Relaxed structures: β-Al0.5In0.5GaO3/β-Al0.25Ga1.75O3 on β-In0.25Ga1.75O3(010)

Each layer is strained to the substrate's lattice, and an alloy is one ordered cell. In a superlattice, the layers' middles were held while the interfaces relaxed.

A superlattice of the two layers (Al11Ga38In7O84), relaxed in r2SCAN:
140
Lattice="5.861 0 0 -2.866 12.1013 0 0 0 21.3351" pbc="T T T"
Al 2.988 4.069 0.039
In -0.035 7.983 0.014
Ga 1.405 1.905 1.438
Ga 1.649 10.247 1.446
O 4.361 0.092 1.462
O 1.638 3.928 1.474
O 4.169 4.078 1.511
Ga -0.014 4.859 1.494
Ga 2.943 7.044 1.508
O -1.333 12.074 1.468
O -1.361 8.01 1.624
O 1.444 8.175 1.57
Ga 4.414 1.127 2.978
O 0.186 2.003 2.962
O 2.837 2.161 2.986
Al 3.012 4.106 3.009
O 0.07 5.966 2.967
O 2.876 5.986 3.003
Ga -0.031 7.949 3.022
O 0.187 10.001 2.974
O 2.825 10.193 2.976
Ga -1.389 11.022 2.977
O 4.346 0.061 4.482
Ga 1.423 1.946 4.482
O 1.651 3.969 4.482
O 4.196 4.103 4.482
Ga 0.004 4.911 4.482
Ga 2.962 7.093 4.482
O -1.277 7.988 4.482
O 1.385 8.133 4.482
Ga 1.594 10.186 4.482
O -1.335 12.087 4.482
Ga 4.413 1.128 5.975
O 0.181 2.007 5.975
O 2.842 2.172 5.975
Al 3.022 4.137 5.975
O 0.076 5.98 5.975
O 2.903 6.021 5.975
Ga -0.038 7.935 5.975
O 0.178 9.991 5.975
O 2.828 10.147 5.975
Ga -1.404 11.016 5.975
O 4.201 4.097 7.441
O -1.287 7.983 7.445
O 4.355 0.077 7.481
Ga 1.411 1.916 7.496
O 1.644 3.957 7.467
Ga 0.002 4.923 7.476
Ga 2.958 7.081 7.476
O 1.391 8.141 7.461
Ga 1.604 10.217 7.486
O -1.33 12.077 7.473
Al 3.003 4.084 8.896
Ga -0.025 7.987 8.908
Ga 4.417 1.128 8.995
O 0.222 1.923 9.041
O 2.82 2.125 8.996
O 0.095 6.01 8.968
O 2.885 5.996 8.976
O 0.188 10.02 8.963
O 2.834 10.19 8.989
Ga -1.39 11.038 8.993
O 4.267 4.04 10.268
O -1.316 8.053 10.33
O 1.572 3.838 10.353
Ga 0.022 4.878 10.418
Ga 2.967 7.144 10.418
O 1.438 8.211 10.382
O 4.356 0.069 10.495
Al 1.394 1.865 10.521
Ga 1.651 10.25 10.524
O -1.345 12.098 10.498
Ga 4.409 1.067 12.042
O 0.213 1.891 12.032
O 2.739 1.95 12.007
In 3.011 4.115 11.95
O 0.08 5.823 12.011
O 2.895 6.241 12.029
In -0.008 7.971 11.963
Ga -1.383 11.082 12.043
O 0.253 10.152 12.063
O 2.833 10.227 12.089
O 4.341 3.933 13.546
O 4.37 0.036 13.566
Al 1.344 1.821 13.587
O 1.514 3.755 13.553
Ga 0.03 4.852 13.574
Ga 2.964 7.24 13.574
O -1.34 8.138 13.551
O 1.486 8.343 13.556
Al 1.651 10.293 13.592
O -1.363 12.089 13.578
Ga 4.389 1.033 15.119
O 0.199 1.833 15.119
O 2.722 1.909 15.119
In 2.975 4.069 15.119
O 0.111 5.876 15.119
O 2.884 6.225 15.119
In 0.02 8.032 15.119
O 0.273 10.192 15.119
O 2.796 10.269 15.119
Ga -1.393 11.069 15.119
O 4.368 0.038 16.673
Al 1.328 1.788 16.673
O 1.49 3.745 16.673
O 4.345 3.953 16.673
Ga 0.028 4.873 16.673
Ga 2.967 7.228 16.673
O -1.35 8.148 16.673
O 1.505 8.356 16.673
Al 1.667 10.313 16.673
O -1.373 12.063 16.673
Ga 4.402 1.043 18.216
O 0.199 1.885 18.219
O 2.732 1.932 18.226
O 2.844 6.207 18.198
In 0.007 7.982 18.243
O 0.271 10.171 18.229
O 2.799 10.273 18.209
Ga -1.387 11.065 18.222
In 3 4.087 18.274
O 0.052 5.818 18.256
O 1.523 0.015 19.746
Al 1.383 1.861 19.735
Al 1.647 10.28 19.726
O 4.367 0.037 19.758
Ga -0.002 4.807 19.819
Ga 2.934 7.127 19.8
O -1.396 8.084 19.781
O 1.492 8.298 19.779
O 1.566 3.808 19.886
O 4.226 4.014 19.977
O 0.211 1.914 21.219
O 0.249 10.147 21.238
O 2.827 10.225 21.218
Ga 4.408 1.108 21.258
O 2.812 2.108 21.269
O 0.079 5.873 21.3
O 2.873 6.018 21.288
Ga -1.391 11.075 21.257
